Relaxed structures from a DFT study of these cases:
- a Si dangling bond (backed by two Si and one O) with added H near the interface of La-doped HfO2/SiO2 on Si(001)
- a Si dangling bond (backed by two Si and one O) near the interface of La-doped HfO2/SiO2 on Si(001)

They can include metastable forms and reference structures, such as a clean host or a free molecule. Learned potentials proposed many of the starting structures, and made any amorphous part.

A periodic cell (H5Hf29La4O128Si122, charge +1), relaxed in r2SCAN:
288
Lattice="10.8885 0 0 0 10.8885 0 -0.2157 0.2866 38.3443" pbc="T T T"
Si 7.333 1.514 0.121
Si 6.414 6.616 0.294
Si 3.536 9.492 0.256
Si 9.236 3.992 0.438
Si 1.63 7.02 0.436
Si 4.278 4.362 0.492
Si 9.93 10.052 0.476
Si 0.672 0.974 0.583
Si 5.514 2.639 1.475
Si 5.289 8.337 1.478
Si 10.864 8.223 1.628
Si 2.488 0.052 1.749
Si 7.998 5.526 1.683
Si 8.236 0.111 1.775
Si 10.748 2.805 1.789
Si 2.768 5.543 1.844
Si 4.015 1.437 2.916
Si 6.679 9.629 2.9
Si 6.713 4.072 3.016
Si 9.434 6.896 2.964
Si 1.302 4.165 3.063
Si 4.081 6.998 3.09
Si 1.254 9.533 3.14
Si 9.426 1.516 3.215
Si 5.343 0.081 4.329
Si 8.002 8.232 4.277
Si 10.853 0.108 4.446
Si 2.688 2.788 4.37
Si 5.396 5.514 4.376
Si 10.782 5.533 4.377
Si 8.04 2.839 4.511
Si 2.672 8.254 4.483
Si 9.198 9.808 5.544
Si 4.019 4.163 5.744
Si 1.341 1.445 5.802
Si 6.65 1.445 5.776
Si 9.461 4.188 5.795
Si 1.328 6.812 5.762
Si 6.76 6.864 5.761
Si 4.041 9.628 5.782
H 9.933 8.735 6.458
Si 5.337 2.816 7.146
Si 10.828 2.81 7.129
Si 2.671 5.472 7.144
Si 5.385 8.228 7.116
Si 2.698 0.083 7.16
Si 8.019 0.113 7.153
Si 8.118 5.531 7.161
Si 0.141 8.026 7.368
Si 4.018 1.448 8.54
Si 9.457 1.434 8.481
Si 1.303 4.136 8.513
Si 6.737 4.151 8.505
Si 4.028 6.862 8.488
Si 6.734 9.574 8.503
Si 9.456 6.827 8.598
Si 1.352 9.63 8.565
Si 5.409 0.082 9.865
Si 10.826 0.104 9.87
Si 2.632 2.778 9.891
Si 8.069 2.752 9.867
Si -0.028 5.482 9.908
Si 5.38 5.511 9.872
Si 2.688 8.193 9.899
Si 8.102 8.251 9.887
Si 4.008 4.131 11.22
Si 9.465 4.1 11.18
Si 6.748 6.87 11.236
Si 4.057 9.608 11.2
Si 9.46 9.64 11.207
Si 1.283 1.444 11.29
Si 6.709 1.426 11.31
Si 1.328 6.832 11.29
Si 8.106 5.425 12.52
Si -0.065 8.276 12.525
Si 10.777 2.826 12.635
Si 5.407 8.275 12.576
Si 2.714 10.951 12.573
Si 8.139 10.974 12.635
Si 5.268 2.778 12.664
Si 2.685 5.412 12.657
Si 9.493 6.818 13.781
Si 6.705 4.143 13.934
Si 4.066 6.87 13.89
Si 1.31 9.632 13.881
Si 9.435 1.493 14.04
Si 6.782 9.607 13.985
Si 3.909 1.411 14.124
Si 1.303 4.048 14.097
Si 0.321 0.448 15.135
Si 7.955 7.909 15.133
Si 2.494 8.048 15.14
Si 0.235 5.84 15.165
Si 5.644 5.781 15.238
Si 5.625 0.293 15.317
Si 7.78 2.617 15.36
Si 1.987 2.162 15.46
O 1.362 6.954 15.574
O 6.809 6.87 15.679
O 6.702 1.444 15.779
O 8.901 8.368 16.381
H 5.036 5.215 16.466
O 3.191 8.583 16.508
H -0.082 10.821 16.459
O 10.479 5.435 16.593
O 8.226 3.417 16.706
O 5.057 10.466 16.666
O 2.033 2.355 17.116
Si 3.8 9.774 17.407
O 2.646 10.836 17.693
Si 8.916 8.316 17.99
Si 8.143 3.963 18.235
Si 10.528 5.627 18.185
Si 1.917 1.246 18.345
O 7.244 5.306 18.369
O 7.429 7.97 18.502
O 9.436 9.747 18.472
O 0.368 0.82 18.629
O 9.891 7.105 18.583
O 9.63 4.4 18.729
O 1.123 5.593 18.811
O 4.321 9.152 18.799
O 7.516 2.79 19.123
O 5.195 6.696 19.103
Si 6.816 6.629 19.214
Si 10.317 10.681 19.473
O 2.595 1.676 19.738
Si 4.282 7.846 19.785
O 5.742 0.961 19.912
Si 2.06 5.77 20.126
O 2.809 7.215 20.053
O 3.223 4.653 20.168
Si 6.573 2.268 20.324
O 0.349 9.568 20.256
O 9.387 0.582 20.492
O 5.595 3.545 20.711
O 7.3 6.677 20.749
O 2.9 9.87 20.894
O 5.125 8.461 21.046
Hf 4.771 10.596 21.108
O 0.588 3.095 21.247
Si 4.28 4.283 21.345
O 1.06 5.656 21.423
La 9.939 7.405 21.504
Si 1.43 9.772 21.498
O 9.486 4.996 21.562
O 8.474 9.185 21.65
Hf 2.119 1.952 21.688
O 7.467 2.087 21.668
Si 0.035 4.403 21.973
O 4.944 5.554 22.095
O 1.093 0.296 22.243
Hf 8.379 0.274 22.172
O 3.938 0.95 22.347
Hf 6.801 8.29 22.34
O 3.455 3.418 22.425
O 1.095 8.533 22.431
O 6.323 10.403 22.414
La 7.348 4.579 22.533
O 7.851 6.803 23.154
O 9.649 0.544 23.601
O -0.023 4.133 23.556
O 2.662 6.803 23.679
O 10.232 7.419 23.774
O 5.303 8.128 23.838
O 1.957 1.989 23.938
Hf 4.503 6.364 23.929
O 5.792 2.603 24.082
Hf 4.004 1.788 24.222
O 7.584 9.115 24.345
Hf 1.174 7.853 24.441
O 6.228 5.183 24.491
Hf 0.495 0.8 24.588
O 1.373 9.897 24.946
Hf 8.654 7.477 24.985
O 4.174 10.828 25.009
Hf 5.875 9.742 25.25
O 0.819 6.017 25.437
Hf 10.72 4.286 25.525
O 9.008 5.482 25.578
O 10.381 2.161 25.75
Hf 5.986 3.697 25.802
O 4.188 5.839 25.863
O 4.204 2.693 26.182
O 2.264 7.919 26.302
O 9.858 8.465 26.259
O 7.701 3.008 26.427
O 4.817 8.683 26.564
Hf 2.782 9.868 26.558
O 6.668 10.918 26.635
O 1.883 0.876 26.691
O 1.537 3.977 26.814
Hf 2.326 5.921 26.789
O 7.432 7.397 26.825
Hf 9.158 1.988 27.445
O 6.312 5.049 27.38
Hf 5.397 6.872 27.353
O 9.885 4.099 27.535
Hf 8.301 5.449 27.54
O 9.679 10.914 27.735
Hf 3.166 1.994 27.811
O 4.057 10.904 27.941
Hf 9.004 8.793 28.002
O 3.795 5.965 28.296
O 1.077 6.133 28.401
O 1.718 9.566 28.407
Hf 6.142 0.36 28.518
O 9.234 6.808 28.698
O -0.151 2.144 28.813
Hf 0.667 4.061 28.811
O 7.606 1.785 28.946
O 5.031 2.139 29.045
O 7.405 9.617 29.018
O 2.511 3.395 29.16
Hf 0.344 11.06 29.154
O 5.771 7.243 29.294
O 8.039 4.641 29.429
O 10.344 9.166 29.49
O 2.258 0.93 29.569
Hf 1.145 7.735 29.692
O 3.205 8.027 29.819
Hf 3.246 10.046 29.956
Hf 6.694 3.301 30.127
O 5.249 10.233 30.14
Hf 4.127 6.181 30.241
O 5.1 4.443 30.527
Hf 6.458 8.645 30.622
O -0.059 4.65 30.66
O 2.169 5.805 30.839
Hf 9.077 5.907 30.8
O 8.097 7.634 30.895
O -0.174 7.155 31.022
La 3.582 2.357 31.138
O -0.091 0.538 31.168
O 1.486 9.258 31.188
O 6.103 2.022 31.654
O 1.183 2.917 31.745
O 5.106 7.452 31.745
O 7.85 4.289 31.843
Si 1.337 4.697 31.798
O 3.35 10.893 31.855
La 9.761 8.98 31.976
Si 0.051 1.804 32.172
O 9.443 2.358 32.294
O 2.945 4.322 32.542
O 7.236 9.613 32.453
O 9.251 6.564 32.927
Hf 2.28 9.7 33.04
Si 8.48 3.407 33.055
O 0.663 5.249 33.154
Si 6.028 1.985 33.276
Si 4.624 7.453 33.308
O 3.089 7.937 33.356
O 4.823 3.056 33.63
O 0.526 1.348 33.684
O 5.763 0.481 33.816
Si 3.978 4.471 33.774
O 4.797 5.883 33.753
O 7.385 2.57 33.907
Si 10.14 5.626 33.857
O 0.295 9.736 33.873
Si 6.463 9.879 33.858
O 9.323 4.245 34.133
O 5.489 8.585 34.099
O 3.06 10.675 34.606
Si 0.047 11.098 34.76
O 3.25 4.473 35.195
O 7.391 9.896 35.209
O 9.428 0.552 35.261
O 10.504 6.213 35.319
Si 2.617 0.42 35.986
O 2.753 2.036 36.029
O 0.997 11.021 36.077
Si 8.241 10.831 36.21
Si 2.489 3.596 36.295
O 0.935 4.067 36.316
Si 0.086 5.418 36.633
O 7.25 0.993 37.015
O 3.469 10.658 37.228
H 6.841 7.42 37.405
O 9.026 9.97 37.358
O 9.679 5.007 37.5
O 0.958 6.47 37.481
H 0.816 1.823 37.62
O 3.124 3.956 37.726
O 8.002 3.141 38.2
O 5.084 5.763 38.187
O 2.389 8.49 38.215

A periodic cell (H5Hf29La4O128Si122, charge +1), relaxed in r2SCAN:
288
Lattice="10.8885 0 0 0 10.8885 0 -0.2157 0.2866 38.3443" pbc="T T T"
Si 7.356 1.506 0.117
Si 6.431 6.614 0.294
Si 3.566 9.492 0.262
Si 9.258 3.984 0.441
Si 1.654 7.023 0.426
Si 4.301 4.361 0.48
Si 9.951 10.054 0.465
Si 0.69 0.976 0.572
Si 5.543 2.636 1.457
Si 5.326 8.338 1.497
Si -0.001 8.232 1.614
Si 2.5 0.05 1.745
Si 8.013 5.518 1.678
Si 8.254 0.099 1.774
Si 10.764 2.792 1.792
Si 2.789 5.54 1.829
Si 4.054 1.423 2.89
Si 9.443 6.909 2.938
Si 6.736 9.605 2.938
Si 6.728 4.063 3.014
Si 1.327 4.159 3.042
Si 4.092 6.995 3.083
Si 1.258 9.546 3.143
Si 9.447 1.495 3.216
Si 5.366 0.067 4.323
Si 2.733 2.786 4.329
Si 10.823 5.572 4.32
Si 8.086 8.238 4.338
Si 5.407 5.51 4.365
Si 10.805 0.063 4.473
Si 8.056 2.817 4.5
Si 2.672 8.247 4.469
Si 1.395 1.399 5.722
Si 4.025 4.167 5.733
Si 9.458 4.255 5.715
Si 6.774 6.851 5.746
Si 6.675 1.42 5.778
Si 1.281 6.87 5.767
Si 4.041 9.622 5.771
Si 9.429 9.569 5.766
Si 0.172 3.024 6.894
Si 5.338 2.797 7.133
Si 2.662 5.512 7.103
Si 5.376 8.206 7.098
Si 10.805 8.229 7.127
Si 8.004 10.87 7.097
Si 2.689 0.064 7.165
Si 8.12 5.529 7.165
H 9.975 2.184 7.718
Si 4.007 1.442 8.526
Si 6.728 4.136 8.487
Si 1.339 4.192 8.531
Si 4.016 6.861 8.48
Si 9.466 6.893 8.518
Si 6.691 9.547 8.516
Si 1.296 9.573 8.492
Si 9.207 1.179 8.697
Si 2.624 2.768 9.882
Si 7.988 2.754 9.93
Si 5.366 5.499 9.856
Si 10.817 5.522 9.86
Si 2.647 8.192 9.865
Si 8.082 8.225 9.871
Si -0.032 10.932 9.894
Si 5.373 10.96 9.865
Si 3.992 4.125 11.213
Si 9.46 4.109 11.157
Si 6.729 6.857 11.228
Si 4.016 9.592 11.186
Si 9.428 9.611 11.212
Si 1.267 1.448 11.289
Si 6.646 1.402 11.348
Si 1.304 6.826 11.27
Si 8.084 5.413 12.509
Si 10.8 8.256 12.529
Si 10.756 2.83 12.625
Si 2.66 5.409 12.64
Si 5.381 8.267 12.561
Si 2.691 10.942 12.569
Si 8.116 10.961 12.637
Si 5.224 2.772 12.685
Si 9.467 6.799 13.782
Si 6.683 4.136 13.929
Si 4.041 6.864 13.879
Si 1.282 9.627 13.877
Si 9.412 1.492 14.027
Si 6.756 9.592 13.98
Si 3.877 1.397 14.134
Si 1.288 4.042 14.088
Si 0.292 0.444 15.129
Si 7.929 7.896 15.131
Si 2.473 8.042 15.133
Si 0.218 5.829 15.161
Si 5.618 5.773 15.23
Si 5.605 0.281 15.314
Si 7.758 2.61 15.354
Si 1.96 2.152 15.46
O 1.339 6.949 15.567
O 6.779 6.863 15.679
O 6.683 1.433 15.77
O 8.879 8.356 16.376
H 5.006 5.2 16.454
O 3.172 8.575 16.5
H 10.763 10.822 16.451
O 10.47 5.416 16.59
O 8.209 3.406 16.699
O 5.042 10.454 16.664
O 2.01 2.348 17.114
Si 3.782 9.764 17.403
O 2.63 10.829 17.685
Si 8.902 8.303 17.985
Si 8.127 3.951 18.229
Si 10.514 5.613 18.181
Si 1.901 1.236 18.343
O 7.229 5.295 18.362
O 7.415 7.959 18.5
O 9.426 9.733 18.466
O 0.353 0.807 18.624
O 9.877 7.091 18.574
O 9.614 4.387 18.725
O 1.109 5.58 18.81
O 4.302 9.139 18.793
O 7.501 2.777 19.115
O 5.181 6.686 19.098
Si 6.802 6.616 19.211
Si 10.303 10.669 19.469
O 2.579 1.666 19.734
Si 4.268 7.835 19.781
O 5.726 0.951 19.907
O 2.796 7.205 20.049
Si 2.048 5.759 20.123
O 3.212 4.643 20.163
Si 6.559 2.257 20.319
O 0.337 9.559 20.254
O 9.371 0.57 20.485
O 5.583 3.537 20.705
O 7.288 6.662 20.745
O 2.888 9.861 20.891
O 5.113 8.452 21.04
Hf 4.759 10.586 21.107
O 0.579 3.087 21.244
Si 4.269 4.275 21.34
O 1.051 5.648 21.421
La 9.93 7.395 21.504
Si 1.419 9.764 21.496
O 9.477 4.985 21.561
O 8.464 9.174 21.644
Hf 2.111 1.944 21.688
O 7.455 2.076 21.661
Si 0.027 4.394 21.973
O 4.931 5.547 22.089
O 1.081 0.288 22.241
Hf 8.367 0.263 22.168
O 3.928 0.941 22.345
Hf 6.791 8.279 22.337
O 3.446 3.41 22.421
O 1.083 8.527 22.432
O 6.313 10.393 22.409
La 7.337 4.569 22.527
O 7.843 6.793 23.149
O 9.638 0.535 23.595
O -0.025 4.127 23.555
O 2.652 6.798 23.68
O 10.224 7.405 23.77
O 5.296 8.119 23.835
O 1.951 1.979 23.935
Hf 4.493 6.356 23.927
O 5.785 2.59 24.077
Hf 3.998 1.778 24.222
O 7.577 9.105 24.339
Hf 1.164 7.848 24.443
O 6.218 5.171 24.484
Hf 0.485 0.79 24.579
O 1.366 9.892 24.947
Hf 8.647 7.467 24.982
O 4.171 10.818 25.009
Hf 5.872 9.732 25.25
O 0.812 6.013 25.439
Hf 10.716 4.279 25.524
O 9.002 5.472 25.576
O 10.381 2.153 25.746
Hf 5.986 3.684 25.797
O 4.183 5.836 25.861
O 4.203 2.684 26.18
O 9.856 8.456 26.25
O 2.257 7.913 26.301
O 7.699 2.987 26.416
O 4.814 8.673 26.563
Hf 2.78 9.861 26.558
O 6.668 10.906 26.633
O 1.884 0.867 26.7
O 1.534 3.973 26.81
Hf 2.323 5.916 26.788
O 7.43 7.39 26.82
Hf 9.158 1.979 27.441
O 6.314 5.04 27.371
Hf 5.396 6.862 27.35
O 9.881 4.09 27.534
Hf 8.302 5.446 27.541
O 9.683 10.906 27.73
Hf 3.171 1.983 27.814
O 4.061 10.894 27.941
Hf 9.009 8.787 27.998
O 3.795 5.956 28.295
O 1.077 6.126 28.403
O 1.723 9.557 28.409
Hf 6.145 0.35 28.517
O 9.236 6.804 28.694
O -0.149 2.136 28.809
Hf 0.669 4.051 28.808
O 7.61 1.777 28.943
O 5.035 2.13 29.044
O 7.41 9.607 29.015
Hf 0.35 11.053 29.149
O 2.513 3.386 29.157
O 5.776 7.232 29.29
O 8.038 4.637 29.428
O 10.349 9.159 29.487
O 2.264 0.921 29.571
Hf 1.151 7.727 29.694
O 3.212 8.018 29.817
Hf 3.251 10.037 29.959
Hf 6.699 3.292 30.127
O 5.255 10.224 30.139
Hf 4.131 6.173 30.24
O 5.105 4.434 30.525
Hf 6.464 8.635 30.619
O -0.055 4.641 30.658
O 2.173 5.799 30.838
Hf 9.081 5.898 30.802
O 8.103 7.625 30.894
O -0.171 7.147 31.021
La 3.588 2.348 31.139
O -0.083 0.529 31.163
O 1.492 9.245 31.192
O 6.11 2.011 31.651
O 1.189 2.909 31.741
O 5.113 7.445 31.742
O 7.86 4.274 31.841
Si 1.342 4.688 31.796
O 3.356 10.884 31.857
La 9.768 8.973 31.975
Si 0.061 1.792 32.171
O 9.452 2.343 32.299
O 7.244 9.606 32.447
O 2.952 4.314 32.538
O 9.255 6.551 32.926
Hf 2.29 9.688 33.044
Si 8.488 3.394 33.056
O 0.668 5.239 33.153
Si 6.034 1.974 33.273
Si 4.635 7.443 33.306
O 3.1 7.926 33.357
O 4.829 3.045 33.624
O 0.545 1.333 33.679
O 4.811 5.872 33.745
O 5.769 0.47 33.812
Si 3.988 4.462 33.769
O 7.391 2.558 33.906
Si 10.146 5.615 33.857
O 0.305 9.725 33.875
Si 6.474 9.87 33.854
O 9.33 4.233 34.133
O 5.502 8.574 34.096
O 3.073 10.659 34.61
Si 0.061 11.089 34.76
O 3.262 4.467 35.19
O 7.406 9.891 35.202
O 9.442 0.549 35.254
O 10.51 6.204 35.318
Si 2.632 0.412 35.988
O 2.764 2.029 36.018
O 1.01 11.013 36.077
Si 8.255 10.826 36.204
Si 2.505 3.589 36.291
O 0.953 4.066 36.318
Si 0.105 5.419 36.633
O 7.263 0.986 37.008
O 3.488 10.66 37.233
O 9.044 9.968 37.349
H 6.862 7.425 37.411
O 9.706 5.01 37.512
O 0.982 6.481 37.465
H 0.834 1.834 37.613
O 3.15 3.942 37.719
O 8.039 3.125 38.193
O 5.1 5.766 38.175
O 2.434 8.482 38.216

A periodic cell (H5Hf29La4O128Si122, net moment 1 μB), relaxed in r2SCAN:
288
Lattice="10.8885 0 0 0 10.8885 0 -0.2157 0.2866 38.3443" pbc="T T T"
Si 7.325 1.476 0.125
Si 6.396 6.589 0.295
Si 3.538 9.462 0.267
Si 9.229 3.945 0.434
Si 1.629 7.001 0.444
Si 4.269 4.341 0.501
Si 9.919 10.019 0.483
Si 0.644 0.95 0.572
Si 5.507 2.614 1.471
Si 5.298 8.312 1.5
Si 10.86 8.195 1.634
Si 2.461 0.03 1.727
Si 7.986 5.481 1.658
Si 8.223 0.074 1.78
Si 10.736 2.772 1.8
Si 2.758 5.518 1.851
Si 3.989 1.406 2.887
Si 9.424 6.835 2.94
Si 6.705 9.58 2.938
Si 6.708 4.044 3.015
Si 1.297 4.132 3.069
Si 4.068 6.976 3.097
Si 1.234 9.531 3.145
Si 9.42 1.473 3.224
Si 5.305 0.043 4.294
Si 8.063 8.182 4.302
Si 2.683 2.755 4.367
Si 5.388 5.489 4.374
Si 10.786 5.51 4.373
Si 10.795 0.054 4.483
Si 8.038 2.808 4.507
Si 2.645 8.232 4.478
Si 6.601 1.409 5.711
Si 4.001 4.154 5.742
Si 6.757 6.839 5.748
Si 9.41 9.506 5.7
Si 1.323 1.41 5.787
Si 9.448 4.176 5.796
Si 1.259 6.854 5.78
Si 4.016 9.61 5.778
Si 7.814 10.697 6.861
Si 5.337 2.796 7.135
Si -0.004 2.855 7.114
Si 2.651 5.507 7.118
Si 5.364 8.2 7.104
Si 10.795 8.24 7.133
Si 2.675 0.067 7.164
Si 8.111 5.529 7.163
H 8.816 0.724 7.76
Si 4.004 1.448 8.526
Si 6.732 4.145 8.492
Si 1.323 4.177 8.507
Si 4.011 6.859 8.483
Si 9.469 6.894 8.52
Si 6.681 9.54 8.509
Si 1.292 9.59 8.505
Si 9.708 1.681 8.748
Si 0.021 0.102 9.924
Si 5.402 0.101 9.853
Si 2.637 2.794 9.882
Si 8.061 2.815 9.919
Si -0.042 5.54 9.857
Si 5.38 5.517 9.859
Si 2.664 8.215 9.863
Si 8.108 8.255 9.864
Si 4.015 4.141 11.215
Si 9.477 4.17 11.182
Si 6.753 6.887 11.226
Si 4.045 9.622 11.179
Si 9.459 9.658 11.191
Si 6.707 1.434 11.307
Si 1.328 1.463 11.321
Si 1.323 6.853 11.267
Si 8.114 5.471 12.534
Si -0.058 8.303 12.514
Si 8.143 0.1 12.627
Si 10.785 2.859 12.616
Si 2.682 5.431 12.638
Si 5.402 8.295 12.553
Si 2.755 10.97 12.598
Si 5.277 2.795 12.666
Si 9.503 6.861 13.789
Si 6.714 4.163 13.932
Si 4.067 6.888 13.874
Si 1.323 9.651 13.879
Si 9.445 1.52 14.019
Si 6.775 9.625 13.971
Si 3.933 1.434 14.146
Si 1.306 4.072 14.09
Si 0.329 0.474 15.119
Si 7.949 7.936 15.125
Si 2.502 8.061 15.137
Si 5.646 5.803 15.224
Si 0.243 5.866 15.157
Si 5.642 0.313 15.324
Si 7.793 2.63 15.349
Si 1.995 2.185 15.452
O 1.373 6.969 15.596
O 6.81 6.891 15.684
O 6.734 1.45 15.797
O 8.879 8.404 16.39
H -0.081 10.863 16.449
H 5.034 5.244 16.456
O 3.209 8.591 16.511
O 10.475 5.457 16.588
O 8.241 3.427 16.706
O 5.075 10.485 16.682
O 2.034 2.366 17.121
Si 3.813 9.787 17.401
O 2.653 10.841 17.703
Si 8.907 8.334 17.989
Si 8.15 3.974 18.225
Si 10.523 5.648 18.172
Si 1.923 1.255 18.337
O 7.244 5.313 18.372
O 7.426 7.985 18.522
O 9.427 9.761 18.489
O 0.377 0.828 18.646
O 9.885 7.123 18.585
O 9.63 4.423 18.734
O 1.117 5.614 18.81
O 4.324 9.171 18.81
O 7.527 2.805 19.127
O 5.192 6.702 19.103
Si 6.814 6.634 19.211
Si 10.318 10.692 19.477
O 2.601 1.681 19.738
Si 4.28 7.854 19.778
O 5.746 0.968 19.906
Si 2.058 5.78 20.118
O 2.809 7.224 20.055
O 3.218 4.66 20.157
Si 6.575 2.275 20.315
O 0.342 9.573 20.268
O 9.39 0.591 20.502
O 5.592 3.551 20.702
O 7.293 6.675 20.752
O 2.892 9.879 20.903
O 5.118 8.463 21.047
Hf 4.767 10.597 21.09
O 0.59 3.099 21.249
Si 4.274 4.287 21.332
O 1.063 5.662 21.421
La 9.938 7.41 21.487
Si 1.424 9.777 21.506
O 9.49 5.002 21.574
Hf 2.123 1.953 21.679
O 7.461 2.093 21.666
O 8.473 9.186 21.654
Si 0.042 4.409 21.975
O 4.932 5.559 22.085
Hf 8.372 0.279 22.169
O 1.089 0.301 22.256
O 3.941 0.95 22.342
Hf 6.795 8.292 22.335
O 3.452 3.419 22.413
O 1.089 8.537 22.438
O 6.318 10.403 22.403
La 7.341 4.587 22.511
O 7.837 6.801 23.156
O 9.64 0.545 23.601
O -0.006 4.137 23.558
O 2.652 6.8 23.688
O 10.224 7.409 23.765
O 5.299 8.124 23.838
O 1.963 1.99 23.941
Hf 4.496 6.361 23.923
O 5.794 2.58 24.081
Hf 4.004 1.774 24.218
O 7.58 9.112 24.346
Hf 1.161 7.852 24.444
O 6.214 5.167 24.477
Hf 0.494 0.798 24.573
O 1.365 9.896 24.949
Hf 8.65 7.47 24.979
O 4.171 10.816 25.01
Hf 5.872 9.731 25.253
O 0.805 6.02 25.445
Hf 10.718 4.282 25.524
O 9.001 5.474 25.575
O 10.385 2.156 25.747
Hf 5.991 3.681 25.791
O 4.184 5.841 25.859
O 4.208 2.686 26.181
O 2.257 7.917 26.302
O 9.859 8.457 26.251
O 7.704 2.988 26.418
O 4.815 8.673 26.567
Hf 2.779 9.864 26.559
O 6.667 10.906 26.638
O 1.889 0.871 26.695
O 1.535 3.977 26.808
Hf 2.323 5.919 26.785
O 7.431 7.392 26.821
Hf 5.395 6.86 27.349
Hf 9.161 1.979 27.441
O 6.316 5.04 27.366
O 9.883 4.091 27.535
Hf 8.303 5.445 27.54
O 9.68 10.905 27.732
Hf 3.175 1.983 27.813
O 4.06 10.893 27.941
Hf 9.005 8.785 27.997
O 3.796 5.949 28.291
O 1.08 6.125 28.403
O 1.717 9.559 28.406
Hf 6.144 0.347 28.522
O 9.239 6.803 28.691
O -0.148 2.135 28.808
Hf 0.671 4.052 28.809
O 7.609 1.776 28.943
O 5.033 2.126 29.046
O 7.408 9.605 29.019
O 2.513 3.383 29.156
Hf 0.346 11.051 29.154
O 5.772 7.228 29.289
O 8.033 4.637 29.428
O 10.343 9.156 29.487
O 2.261 0.919 29.57
Hf 1.141 7.729 29.692
O 3.203 8.011 29.811
Hf 3.243 10.032 29.961
Hf 6.695 3.289 30.129
O 5.249 10.216 30.138
Hf 4.124 6.167 30.238
O 5.099 4.429 30.524
Hf 6.458 8.628 30.622
O -0.059 4.637 30.655
O 2.172 5.783 30.84
Hf 9.079 5.891 30.807
O 8.098 7.616 30.889
O -0.173 7.144 31.023
La 3.581 2.343 31.144
O -0.096 0.523 31.162
O 1.489 9.25 31.181
O 6.106 2.002 31.646
O 1.177 2.899 31.741
O 5.104 7.434 31.738
O 7.849 4.269 31.84
Si 1.336 4.678 31.801
O 3.349 10.882 31.854
La 9.759 8.965 31.982
Si 0.047 1.785 32.173
O 9.438 2.339 32.287
O 7.234 9.591 32.444
O 2.938 4.298 32.547
O 9.249 6.542 32.924
Hf 2.282 9.688 33.049
Si 8.478 3.387 33.053
O 0.657 5.234 33.151
Si 6.027 1.962 33.27
Si 4.62 7.432 33.302
O 3.086 7.919 33.344
O 4.821 3.033 33.612
O 0.522 1.324 33.68
O 4.792 5.861 33.74
O 5.763 0.457 33.803
Si 3.975 4.447 33.779
O 7.382 2.55 33.901
Si 10.138 5.608 33.865
O 0.295 9.717 33.863
Si 6.466 9.856 33.856
O 9.322 4.224 34.127
O 5.486 8.564 34.087
O 3.059 10.655 34.605
Si 0.042 11.075 34.764
O 3.265 4.442 35.203
O 7.398 9.868 35.195
O 9.421 0.524 35.251
O 10.497 6.193 35.322
Si 2.619 0.394 35.998
O 2.747 2.011 36.018
O 0.998 10.989 36.069
Si 8.237 10.801 36.217
Si 2.488 3.571 36.303
O 0.939 4.053 36.289
Si 0.083 5.395 36.642
O 7.234 0.952 37.005
O 3.472 10.623 37.223
O 9.028 9.937 37.348
H 6.815 7.397 37.403
O 9.678 4.96 37.49
O 0.953 6.45 37.48
H 0.766 1.802 37.602
O 3.112 3.927 37.732
O 8.019 3.081 38.174
O 5.061 5.743 38.173
O 2.405 8.454 38.206
